Relaxed surfaces of Zr2Pd3Cd (P4mm)

Miller indices refer to the conventional cell with roughly a = 3.5 Å, c = 8.9 Å. A slab's termination, or an adsorbate's site, needn't be the most stable one. Unless it was free, the lattice is the bulk crystal's, which may come from another functional.

A (001) slab (1 Cd, 3 Pd and 2 Zr atoms), relaxed in r2SCAN with the first 3 atoms held:
6
Lattice="3.4989 0 0 0 3.4989 0 0 0 22.0879" pbc="T T F"
Zr 0 0 6.341
Pd 1.749 1.749 7.455
Pd 0 0 9.042
Zr 1.749 1.749 10.37
Pd 0 0 11.907
Cd 1.749 1.749 13.357

A (001) slab with H added as an adsorbate (4 Cd, 1 H, 12 Pd and 8 Zr atoms), relaxed in r2SCAN with the first 12 atoms held:
25
Lattice="6.9978 0 0 0 6.9978 0 0 0 22.0879" pbc="T T F"
Cd 1.749 1.749 6.241
Cd 5.248 1.749 6.241
Cd 1.749 5.248 6.241
Cd 5.248 5.248 6.241
Pd 0 0 7.686
Pd 3.499 0 7.686
Pd 0 3.499 7.686
Pd 3.499 3.499 7.686
Zr 1.749 1.749 9.229
Zr 5.248 1.749 9.229
Zr 1.749 5.248 9.229
Zr 5.248 5.248 9.229
Pd 3.499 3.564 10.548
Pd 3.499 6.933 10.548
Pd 0 0.008 10.567
Pd 0 3.491 10.567
Pd 1.804 1.749 12.067
Pd 5.194 1.749 12.067
Pd 1.66 5.248 12.204
Pd 5.338 5.248 12.204
Zr 3.499 3.535 13.196
Zr 3.499 6.962 13.196
Zr 0 0.154 13.343
Zr 0 3.345 13.343
H 0 1.749 14.671

A (001) slab with H added as an adsorbate (4 Cd, 1 H, 12 Pd and 8 Zr atoms), relaxed in r2SCAN with the first 12 atoms held:
25
Lattice="6.9978 0 0 0 6.9978 0 0 0 22.0879" pbc="T T F"
Cd 1.749 1.749 6.241
Cd 5.248 1.749 6.241
Cd 1.749 5.248 6.241
Cd 5.248 5.248 6.241
Pd 0 0 7.686
Pd 3.499 0 7.686
Pd 0 3.499 7.686
Pd 3.499 3.499 7.686
Zr 1.749 1.749 9.229
Zr 5.248 1.749 9.229
Zr 1.749 5.248 9.229
Zr 5.248 5.248 9.229
Pd 0.002 0.002 10.533
Pd 3.531 3.531 10.544
Pd 6.954 3.507 10.578
Pd 3.507 6.954 10.578
Pd 1.78 1.78 12.043
Pd 5.237 1.697 12.154
Pd 1.697 5.237 12.154
Pd 5.269 5.269 12.208
Zr 3.529 3.529 13.193
Zr 0.045 0.045 13.319
Zr 3.407 0.023 13.284
Zr 0.023 3.407 13.284
H 0.893 0.893 14.899

A (001) slab with OH added as an adsorbate (4 Cd, 1 H, 1 O, 12 Pd and 8 Zr atoms), relaxed in r2SCAN with the first 12 atoms held:
26
Lattice="6.9978 0 0 0 6.9978 0 0 0 22.0879" pbc="T T F"
Cd 1.749 1.749 6.241
Cd 5.248 1.749 6.241
Cd 1.749 5.248 6.241
Cd 5.248 5.248 6.241
Pd 0 0 7.686
Pd 3.499 0 7.686
Pd 0 3.499 7.686
Pd 3.499 3.499 7.686
Zr 1.749 1.749 9.229
Zr 5.248 1.749 9.229
Zr 1.749 5.248 9.229
Zr 5.248 5.248 9.229
Pd 6.992 3.554 10.544
Pd 6.994 6.943 10.544
Pd 3.5 0.001 10.561
Pd 3.503 3.498 10.561
Pd 5.276 1.748 12.078
Pd 1.708 1.751 12.056
Pd 1.846 5.247 12.191
Pd 5.145 5.25 12.221
Zr 6.997 3.53 13.175
Zr 0.001 6.967 13.175
Zr 3.488 0.142 13.382
Zr 3.488 3.358 13.381
O 3.523 1.749 14.885
H 2.719 1.749 15.422

A (001) slab with OH added as an adsorbate (4 Cd, 1 H, 1 O, 12 Pd and 8 Zr atoms), relaxed in r2SCAN with the first 12 atoms held:
26
Lattice="6.9978 0 0 0 6.9978 0 0 0 22.0879" pbc="T T F"
Cd 1.749 1.749 6.241
Cd 5.248 1.749 6.241
Cd 1.749 5.248 6.241
Cd 5.248 5.248 6.241
Pd 0 0 7.686
Pd 3.499 0 7.686
Pd 0 3.499 7.686
Pd 3.499 3.499 7.686
Zr 1.749 1.749 9.229
Zr 5.248 1.749 9.229
Zr 1.749 5.248 9.229
Zr 5.248 5.248 9.229
Pd -0.001 3.499 10.515
Pd 3.5 0 10.556
Pd 6.997 0 10.571
Pd 3.499 3.498 10.572
Pd 1.72 1.779 12.155
Pd 5.277 1.778 12.156
Pd 1.719 5.218 12.155
Pd 5.277 5.219 12.156
Zr 0 -0.001 13.237
Zr 3.499 3.498 13.237
Zr 3.497 6.997 13.171
Zr 6.995 3.497 13.457
O 6.971 3.489 15.407
H 6.939 3.477 16.359
